Relaxed surfaces of AsRh7P3 (I4/mmm)

Miller indices refer to the conventional cell with roughly a = 3.9 Å, c = 43.9 Å. A slab's termination, or an adsorbate's site, needn't be the most stable one. Unless it was free, the lattice is the bulk crystal's, which may come from another functional.

A (001) slab (2 As, 6 P and 14 Rh atoms), relaxed in r2SCAN:
22
Lattice="3.8984 0 0 0 3.8984 0 0 0 33.695" pbc="T T F"
As 0 0 7.164
Rh 1.949 0 8.582
Rh 0 1.949 8.582
P 1.949 1.949 9.96
Rh 1.949 0 11.35
Rh 0 1.949 11.35
P 0 0 12.719
Rh 1.949 0 14.101
Rh 0 1.949 14.101
P 1.949 1.949 15.472
Rh 1.949 0 16.847
Rh 0 1.949 16.847
P 0 0 18.223
Rh 1.949 0 19.594
Rh 0 1.949 19.594
P 1.949 1.949 20.976
Rh 1.949 0 22.345
Rh 0 1.949 22.345
P 0 0 23.735
Rh 1.949 0 25.113
Rh 0 1.949 25.113
As 1.949 1.949 26.531

A (105) slab (6 As, 18 P and 42 Rh atoms), relaxed in r2SCAN:
66
Lattice="3.8984 0 0 -1.9492 24.024 0 0 0 29.9546" pbc="T T F"
Rh 0 3.64 7.163
P 1.949 4.788 7.725
As 0 1.479 8.165
Rh 0 6.048 8.351
Rh 1.949 2.68 8.848
Rh 0 8.494 9.494
Rh 1.949 5.165 10.054
P 1.949 9.723 10.066
Rh 0 1.765 10.581
P 0 6.413 10.606
Rh 0 10.97 10.652
P 1.949 3.025 11.179
Rh 1.949 7.654 11.205
Rh 0 4.28 11.757
Rh 0 13.441 11.83
As 1.949 23.675 11.775
Rh 1.949 0.934 12.372
Rh 1.949 10.138 12.377
P 1.949 14.689 12.428
Rh 0 6.779 12.933
P 0 11.39 12.928
Rh 0 15.914 12.98
Rh 1.949 3.447 13.513
P 1.949 8.032 13.523
Rh 1.949 12.621 13.555
Rh 0 0.012 14.138
P 0 4.683 14.085
Rh 0 9.274 14.098
Rh 0 18.441 14.089
As 1.949 19.738 14.392
P 1.949 1.289 14.697
Rh 1.949 5.946 14.681
Rh 1.949 15.125 14.738
Rh 0 2.573 15.216
Rh 0 11.752 15.273
P 0 16.409 15.257
As 1.949 21.984 15.562
Rh 1.949 17.686 15.817
Rh 1.949 8.424 15.856
P 1.949 13.015 15.87
Rh 0 23.281 15.866
Rh 0 5.077 16.4
P 0 9.666 16.431
Rh 0 14.251 16.442
Rh 1.949 1.784 16.975
P 1.949 6.309 17.026
Rh 1.949 10.919 17.021
P 0 3.009 17.527
Rh 0 7.56 17.577
Rh 0 16.764 17.583
Rh 1.949 4.257 18.124
Rh 1.949 13.418 18.198
As 1.949 18.047 18.179
Rh 0 10.044 18.749
P 0 14.673 18.776
Rh 1.949 6.728 19.303
P 1.949 11.285 19.349
Rh 1.949 15.933 19.374
P 0 7.975 19.888
Rh 0 12.533 19.901
Rh 1.949 9.204 20.46
Rh 0 15.018 21.106
Rh 1.949 11.65 21.604
As 1.949 16.219 21.79
P 0 12.91 22.229
Rh 1.949 14.058 22.792

A (101) slab (6 As, 18 P and 42 Rh atoms), relaxed in r2SCAN:
66
Lattice="3.8984 0 0 -1.9492 22.0447 0 0 0 25.5096" pbc="T T F"
Rh 0 3.007 7.22
P 1.949 4.277 7.364
Rh 0 5.698 7.497
Rh 0 8.405 7.715
P 1.949 9.763 7.841
Rh 0 11.133 7.97
Rh 0 13.874 8.223
P 1.949 15.239 8.352
Rh 0 16.595 8.454
As 1.949 20.683 8.625
Rh 0 19.323 8.655
As 0 1.267 8.904
Rh 1.949 2.675 9.118
Rh 1.949 5.461 9.389
P 0 6.841 9.478
Rh 1.949 8.208 9.614
Rh 1.949 10.951 9.87
P 0 12.327 9.962
Rh 1.949 13.688 10.126
Rh 1.949 16.442 10.368
P 0 17.826 10.453
Rh 1.949 19.214 10.549
Rh 0 2.492 11.032
P 1.949 3.866 11.17
Rh 0 5.271 11.294
Rh 0 8.023 11.538
P 1.949 9.394 11.665
Rh 0 10.769 11.786
Rh 0 13.504 12.039
P 1.949 14.893 12.169
Rh 0 16.257 12.284
Rh 0 19.015 12.504
As 1.949 20.411 12.645
As 0 0.944 12.864
Rh 1.949 2.341 13.005
Rh 1.949 5.099 13.226
P 0 6.462 13.341
Rh 1.949 7.851 13.47
Rh 1.949 10.586 13.723
P 0 11.961 13.845
Rh 1.949 13.332 13.972
Rh 1.949 16.084 14.215
P 0 17.489 14.34
Rh 1.949 18.863 14.478
Rh 0 2.141 14.961
P 1.949 3.53 15.057
Rh 0 4.914 15.142
Rh 0 7.668 15.383
P 1.949 9.029 15.547
Rh 0 10.404 15.639
Rh 0 13.148 15.896
P 1.949 14.514 16.032
Rh 0 15.894 16.12
Rh 0 18.68 16.391
As 1.949 20.088 16.606
As 0 0.673 16.884
Rh 1.949 2.033 16.854
Rh 1.949 4.76 17.055
P 0 6.116 17.157
Rh 1.949 7.482 17.286
Rh 1.949 10.222 17.54
P 0 11.592 17.668
Rh 1.949 12.95 17.795
Rh 1.949 15.657 18.012
P 0 17.078 18.145
Rh 1.949 18.348 18.29

A (103) slab (6 As, 18 P and 42 Rh atoms), relaxed in r2SCAN:
66
Lattice="3.8984 0 0 -1.9492 22.7237 0 0 0 28.012" pbc="T T F"
Rh 0 3.381 7.188
P 1.949 4.612 7.543
Rh 0 5.958 7.947
As 0 1.419 8.551
Rh 0 8.562 8.654
Rh 1.949 2.731 9.011
P 1.949 9.873 9.014
Rh 0 11.196 9.385
Rh 1.949 5.382 9.774
P 0 6.703 10.107
Rh 0 13.832 10.122
Rh 1.949 8.029 10.485
P 1.949 15.157 10.504
Rh 0 2.111 10.879
Rh 0 16.456 10.851
P 1.949 3.444 11.247
Rh 1.949 10.673 11.224
Rh 0 19.091 11.502
Rh 0 4.804 11.597
P 0 12.004 11.559
As 1.949 20.421 11.667
Rh 1.949 13.316 11.966
Rh 0 7.47 12.338
As 0 0.175 12.39
P 1.949 8.8 12.71
Rh 1.949 15.978 12.707
Rh 1.949 1.557 12.756
P 0 17.33 13.038
Rh 0 10.13 13.07
Rh 1.949 18.685 13.362
Rh 1.949 4.262 13.463
P 0 5.593 13.822
Rh 0 12.779 13.812
Rh 1.949 6.935 14.2
P 1.949 14.121 14.19
Rh 0 15.452 14.549
Rh 0 1.029 14.65
Rh 1.949 9.584 14.942
P 1.949 2.385 14.974
Rh 0 3.736 15.305
P 0 10.914 15.302
Rh 0 18.157 15.256
As 1.949 19.539 15.622
Rh 1.949 12.244 15.674
Rh 0 6.398 16.046
As 1.949 22.017 16.345
Rh 1.949 14.91 16.415
Rh 1.949 0.623 16.51
P 1.949 7.71 16.453
Rh 0 9.041 16.788
P 0 16.271 16.765
Rh 1.949 17.604 17.133
Rh 1.949 3.258 17.161
P 0 4.557 17.508
Rh 0 11.685 17.527
Rh 1.949 5.882 17.89
P 1.949 13.011 17.905
Rh 0 14.332 18.238
Rh 1.949 8.518 18.627
P 0 9.841 18.998
Rh 0 16.983 19.001
Rh 1.949 11.152 19.358
As 1.949 18.295 19.461
Rh 1.949 13.756 20.065
P 0 15.102 20.469
Rh 1.949 16.333 20.824

A (107) slab (8 As, 24 P and 56 Rh atoms), relaxed in r2SCAN:
88
Lattice="3.8984 0 0 -1.9492 25.8523 0 0 0 27.1377" pbc="T T F"
Rh 0 8.831 7.253
Rh 1.949 5.68 7.622
Rh 0 2.375 7.768
As 1.949 10.1 7.776
Rh 0 24.947 7.904
Rh 1.949 21.639 8.025
Rh 0 18.316 8.146
P 0 6.812 8.329
Rh 1.949 15.043 8.253
P 1.949 3.525 8.482
P 0 0.226 8.619
P 0 22.771 8.737
P 1.949 19.449 8.857
Rh 1.949 8.052 8.986
As 1.949 12.68 8.958
P 0 16.1 8.957
Rh 0 4.654 9.24
Rh 1.949 1.363 9.388
Rh 1.949 23.907 9.507
Rh 0 20.591 9.619
Rh 1.949 17.278 9.744
Rh 0 13.841 9.786
Rh 0 7.033 10.669
Rh 1.949 3.658 10.885
Rh 0 0.344 11.017
Rh 0 22.882 11.132
Rh 0 16.166 11.324
Rh 1.949 19.554 11.25
As 1.949 8.241 11.385
Rh 1.949 12.774 11.415
P 0 4.837 11.626
P 1.949 1.499 11.793
P 1.949 24.023 11.902
P 0 20.68 11.999
P 1.949 17.313 12.092
P 0 13.931 12.166
Rh 1.949 6.005 12.328
As 1.949 10.577 12.4
Rh 0 2.629 12.538
Rh 0 25.165 12.665
Rh 0 18.462 12.848
Rh 1.949 21.831 12.767
Rh 1.949 15.105 12.945
Rh 0 11.767 13.129
Rh 0 4.96 14.009
Rh 1.949 1.622 14.192
Rh 1.949 24.117 14.29
Rh 0 20.748 14.37
Rh 1.949 17.414 14.473
Rh 0 14.098 14.599
As 1.949 6.15 14.737
Rh 1.949 10.722 14.81
P 0 2.795 14.971
P 0 25.266 15.046
P 1.949 21.899 15.139
P 0 18.556 15.236
P 1.949 15.228 15.344
P 0 11.89 15.511
Rh 1.949 3.953 15.723
Rh 0 0.561 15.813
As 1.949 8.486 15.753
Rh 0 23.025 15.887
Rh 1.949 19.698 16.006
Rh 0 16.382 16.121
Rh 1.949 13.069 16.252
Rh 0 9.694 16.469
Rh 0 2.886 17.352
Rh 0 25.301 17.394
Rh 1.949 21.988 17.519
Rh 0 18.672 17.631
Rh 1.949 15.364 17.749
Rh 0 12.073 17.898
P 0 0.627 18.181
As 1.949 4.047 18.18
Rh 1.949 8.674 18.151
P 0 23.13 18.28
P 1.949 19.809 18.4
P 0 16.501 18.519
P 1.949 13.202 18.656
P 0 9.914 18.809
Rh 1.949 1.684 18.884
Rh 1.949 24.263 18.991
Rh 0 20.94 19.112
Rh 1.949 17.632 19.234
As 1.949 6.627 19.361
Rh 0 14.352 19.369
Rh 1.949 11.047 19.515
Rh 0 7.896 19.885

A (116) slab (8 As, 24 P and 56 Rh atoms), relaxed in r2SCAN with the first 54 atoms held:
88
Lattice="5.5132 0 0 0 23.464 0 0 0 29.5169" pbc="T T F"
Rh 1.378 0.756 11.53
Rh 4.135 0.756 11.53
P 2.757 5.099 11.693
Rh 1.378 9.446 11.857
Rh 4.135 9.446 11.857
P 0 22.431 12.329
Rh 1.378 3.331 12.5
Rh 4.135 3.331 12.5
P 0 7.678 12.664
Rh 1.378 12.021 12.827
Rh 4.135 12.021 12.827
As 0 16.417 13.01
Rh 1.378 20.66 13.135
Rh 4.135 20.66 13.135
P 2.757 1.55 13.302
Rh 1.378 5.903 13.469
Rh 4.135 5.903 13.469
P 2.757 10.256 13.635
Rh 1.378 14.61 13.802
Rh 4.135 14.61 13.802
As 0 18.853 13.927
Rh 1.378 23.248 14.11
Rh 4.135 23.248 14.11
P 0 4.127 14.273
Rh 1.378 8.474 14.437
Rh 4.135 8.474 14.437
P 0 12.838 14.608
P 2.757 21.46 14.909
Rh 1.378 2.36 15.08
Rh 4.135 2.36 15.08
P 2.757 6.707 15.244
Rh 1.378 11.05 15.407
Rh 4.135 11.05 15.407
As 2.757 15.445 15.59
Rh 1.378 19.688 15.715
Rh 4.135 19.688 15.715
P 0 0.578 15.882
Rh 1.378 4.931 16.048
Rh 4.135 4.931 16.048
P 0 9.284 16.215
Rh 1.378 13.638 16.382
Rh 4.135 13.638 16.382
As 2.757 17.881 16.507
Rh 1.378 22.277 16.69
Rh 4.135 22.277 16.69
P 2.757 3.156 16.853
Rh 1.378 7.503 17.017
Rh 4.135 7.503 17.017
P 2.757 11.867 17.188
Rh 1.378 1.388 17.66
Rh 4.135 1.388 17.66
P 0 5.735 17.824
Rh 1.378 10.078 17.987
Rh 4.135 10.078 17.987
P 0 0.866 7.496
Rh 1.421 22.665 8.031
Rh 4.092 22.665 8.031
As 0 20.863 8.694
Rh 1.402 1.781 9.009
Rh 4.112 1.781 9.009
P 2.757 23.438 9.757
Rh 1.382 4.274 10.042
Rh 4.132 4.274 10.042
P 2.757 8.491 10.377
Rh 1.373 21.625 10.551
Rh 4.141 21.625 10.551
P 0 2.556 10.703
Rh 1.348 6.823 10.917
Rh 4.165 6.823 10.917
As 2.757 19.822 11.355
As 0 14.52 18.15
P 2.757 23.117 18.206
Rh 1.398 4.005 18.587
Rh 4.115 4.005 18.587
P 2.757 8.298 18.809
Rh 1.381 12.698 18.948
Rh 4.133 12.698 18.948
P 0 2.373 19.197
Rh 1.399 6.517 19.539
Rh 4.115 6.517 19.539
P 0 10.903 19.724
Rh 1.38 9.086 20.593
Rh 4.133 9.086 20.593
As 2.757 13.472 20.778
P 0 7.342 21.076
Rh 1.335 11.665 21.47
Rh 4.178 11.665 21.47
P 2.757 10.066 22.142

A (114) slab (8 As, 24 P and 56 Rh atoms), relaxed in r2SCAN with the first 38 atoms held:
88
Lattice="5.5132 0 0 2.7566 22.6399 0 0 0 26.7168" pbc="T T F"
P 2.757 11.314 11.185
As 2.757 22.56 11.167
Rh 1.378 6.977 11.518
Rh 4.135 6.977 11.518
Rh 4.135 18.33 11.526
Rh 6.891 18.33 11.526
P 2.757 2.622 11.845
P 5.513 13.985 11.856
Rh 1.378 9.642 12.187
Rh 4.135 9.642 12.187
P 5.513 5.298 12.517
P 2.757 16.662 12.528
Rh 1.378 0.953 12.847
Rh 4.135 0.953 12.847
Rh 4.135 12.307 12.856
Rh 6.891 12.307 12.856
P 2.757 7.97 13.188
As 5.513 19.364 13.207
Rh 1.378 3.636 13.521
Rh 4.135 3.636 13.521
Rh 4.135 14.976 13.526
Rh 6.891 14.976 13.526
As 5.513 21.889 13.841
P 5.513 10.643 13.859
Rh 1.378 6.305 14.191
Rh 4.135 6.305 14.191
Rh 4.135 17.659 14.2
Rh 6.891 17.659 14.2
P 5.513 1.95 14.519
P 2.757 13.314 14.53
Rh 1.378 8.97 14.86
Rh 4.135 8.97 14.86
P 2.757 4.627 15.191
P 5.513 15.991 15.202
Rh 1.378 0.282 15.521
Rh 4.135 0.282 15.521
Rh 4.135 11.636 15.529
Rh 6.891 11.636 15.529
P 5.513 6.581 7.527
Rh 1.336 2.409 7.603
Rh 4.177 2.409 7.603
Rh 1.401 4.977 8.222
Rh 4.112 4.977 8.222
As 2.757 0.693 8.417
Rh 1.406 7.687 8.888
Rh 4.108 7.687 8.888
P 5.513 3.312 9.208
P 2.757 14.485 9.436
Rh 1.382 10.292 9.639
Rh 4.131 10.292 9.639
P 2.757 6.001 9.827
P 5.513 17.299 10.038
Rh 1.38 1.624 10.177
Rh 4.133 1.624 10.177
Rh 4.165 12.938 10.217
Rh 6.861 12.938 10.217
P 5.513 8.663 10.49
As 2.757 20.025 10.624
Rh 4.135 15.653 10.835
Rh 6.891 15.653 10.835
Rh 1.379 4.316 10.867
Rh 4.134 4.316 10.867
P 5.513 7.301 15.875
As 2.757 18.763 15.863
Rh 1.36 2.995 16.14
Rh 4.154 2.995 16.14
Rh 4.137 14.313 16.157
Rh 6.889 14.313 16.157
As 2.757 21.247 16.45
P 2.757 9.97 16.554
Rh 1.357 5.623 16.809
Rh 4.156 5.623 16.809
P 2.757 1.424 16.937
Rh 4.129 17.012 16.868
Rh 6.898 17.012 16.868
P 5.513 12.642 17.199
Rh 1.376 8.298 17.566
Rh 4.137 8.298 17.566
P 2.757 15.312 17.817
P 2.757 6.61 18.243
Rh 1.404 11.013 18.174
Rh 4.109 11.013 18.174
As 5.513 17.873 18.639
Rh 4.12 13.639 18.72
Rh 6.906 13.639 18.72
P 5.513 9.465 18.971
Rh 4.078 16.173 19.458
Rh 6.948 16.173 19.458

A (112) slab (8 As, 24 P and 56 Rh atoms), relaxed in r2SCAN with the first 36 atoms held:
88
Lattice="5.5132 0 0 0 22.1307 0 0 0 25.6236" pbc="T T F"
Rh 1.378 7.652 10.759
Rh 4.135 7.652 10.759
As 0 20.152 10.939
Rh 1.378 10.379 11.101
Rh 4.135 10.379 11.101
As 0 0.605 11.263
Rh 1.378 13.105 11.443
Rh 4.135 13.105 11.443
P 2.757 3.369 11.61
Rh 1.378 15.836 11.786
Rh 4.135 15.836 11.786
P 0 6.107 11.954
Rh 1.378 18.58 12.131
Rh 4.135 18.58 12.131
P 2.757 8.84 12.297
P 0 11.574 12.64
Rh 1.378 1.834 12.807
Rh 4.135 1.834 12.807
P 2.757 14.307 12.983
Rh 1.378 4.578 13.151
Rh 4.135 4.578 13.151
P 0 17.045 13.327
Rh 1.378 7.309 13.494
Rh 4.135 7.309 13.494
As 2.757 19.809 13.674
Rh 1.378 10.035 13.836
Rh 4.135 10.035 13.836
As 2.757 0.261 13.998
Rh 1.378 12.762 14.178
Rh 4.135 12.762 14.178
P 0 3.025 14.345
Rh 1.378 15.492 14.521
Rh 4.135 15.492 14.521
P 2.757 5.763 14.689
Rh 1.378 18.237 14.866
Rh 4.135 18.237 14.866
Rh 1.308 2.625 7.421
Rh 4.205 2.625 7.421
P 0 12.214 7.546
Rh 1.369 5.266 7.801
Rh 4.144 5.266 7.801
Rh 1.384 7.959 8.122
Rh 4.129 7.959 8.122
P 0 17.657 8.131
As 2.757 20.548 8.272
As 2.757 1.009 8.442
Rh 1.406 10.685 8.403
Rh 4.107 10.685 8.403
Rh 1.401 13.479 8.766
Rh 4.113 13.479 8.766
P 0 3.742 8.92
Rh 1.398 16.189 9.11
Rh 4.116 16.189 9.11
P 2.757 6.458 9.196
Rh 1.394 18.979 9.361
Rh 4.119 18.979 9.361
P 0 9.17 9.517
P 2.757 11.915 9.886
Rh 1.383 2.168 10.076
Rh 4.13 2.168 10.076
P 0 14.662 10.238
Rh 1.383 4.927 10.449
Rh 4.131 4.927 10.449
P 2.757 17.413 10.588
P 0 8.501 15.036
P 2.757 11.234 15.386
Rh 1.363 1.454 15.572
Rh 4.15 1.454 15.572
P 0 13.968 15.74
Rh 1.38 4.212 15.903
Rh 4.133 4.212 15.903
P 2.757 16.711 16.045
Rh 1.382 6.962 16.253
Rh 4.131 6.962 16.253
Rh 1.359 9.726 16.524
Rh 4.154 9.726 16.524
As 0 19.454 16.453
As 0 22.025 16.699
P 2.757 2.66 16.896
Rh 1.359 12.417 16.864
Rh 4.154 12.417 16.864
P 0 5.446 17.227
Rh 1.353 15.2 17.225
Rh 4.16 15.2 17.225
P 2.757 8.291 17.525
Rh 1.439 17.859 17.515
Rh 4.074 17.859 17.515
P 2.757 13.682 18.092

A (114) slab (8 As, 24 P and 56 Rh atoms), relaxed in r2SCAN:
88
Lattice="5.5132 0 0 2.7566 22.6399 0 0 0 25.0344" pbc="T T F"
P 2.556 17.847 7.67
P 5.645 6.424 7.76
Rh 3.359 11.443 7.817
Rh 1.317 2.239 8.045
Rh 7.097 13.429 8.005
Rh 4.458 13.888 8.029
Rh 4.194 2.306 8.05
As 5.377 20.732 8.148
P 2.895 9.311 8.283
Rh 6.701 16.202 8.465
Rh 1.515 4.864 8.563
Rh 4.236 4.906 8.602
Rh 3.975 16.366 8.576
P 5.454 11.965 8.819
As 2.795 0.537 8.88
Rh 6.726 19.011 9.049
Rh 3.989 19.063 9.025
Rh 1.511 7.636 9.109
Rh 4.237 7.634 9.092
P 2.705 14.645 9.512
P 5.569 3.226 9.634
Rh 1.441 10.365 9.711
Rh 4.212 10.254 9.981
P 5.414 17.34 10.106
P 2.845 5.946 10.158
Rh 4.077 12.935 10.518
Rh 4.184 1.549 10.612
Rh 1.446 1.554 10.63
Rh 6.835 12.929 10.581
As 2.64 20.072 10.718
P 5.613 8.601 10.79
Rh 6.821 15.635 11.126
Rh 1.45 4.279 11.217
Rh 4.069 15.624 11.172
Rh 4.197 4.275 11.252
P 2.732 11.295 11.563
As 2.823 22.52 11.62
Rh 6.813 18.339 11.74
Rh 4.048 18.352 11.725
Rh 1.453 6.959 11.825
Rh 4.207 6.986 11.798
P 5.449 13.971 12.179
P 2.829 2.584 12.258
Rh 1.364 9.653 12.425
Rh 4.149 9.631 12.609
P 2.684 16.699 12.776
P 5.578 5.312 12.855
Rh 4.06 12.324 13.209
Rh 6.819 12.298 13.236
Rh 1.465 0.932 13.31
Rh 4.213 0.944 13.294
As 5.447 19.404 13.414
P 2.781 7.988 13.471
Rh 4.063 15.004 13.817
Rh 6.829 15.008 13.782
Rh 4.205 3.649 13.908
Rh 1.444 3.66 13.862
P 5.413 10.683 14.245
As 5.63 21.851 14.317
Rh 4.067 17.73 14.404
Rh 6.843 17.735 14.422
Rh 1.436 6.349 14.517
Rh 4.192 6.355 14.454
P 5.612 1.944 14.929
P 2.668 13.337 14.876
Rh 1.301 9.03 15.053
Rh 4.072 8.918 15.323
P 5.457 16.058 15.401
P 2.808 4.639 15.522
Rh 4.002 11.648 15.926
Rh 6.79 11.649 15.942
Rh 1.525 0.22 16.009
Rh 4.301 0.273 15.985
P 5.573 7.318 16.216
As 2.718 18.746 16.154
Rh 6.79 14.377 16.433
Rh 1.538 2.917 16.459
Rh 3.998 14.419 16.472
Rh 4.325 3.082 16.57
P 2.618 9.973 16.751
As 2.893 21.192 16.886
Rh 1.055 5.395 17.006
Rh 3.929 5.854 17.03
Rh 4.196 17.045 16.989
Rh 6.833 16.978 16.984
Rh 2.154 7.84 17.218
P 5.381 12.859 17.274
P 2.957 1.437 17.364
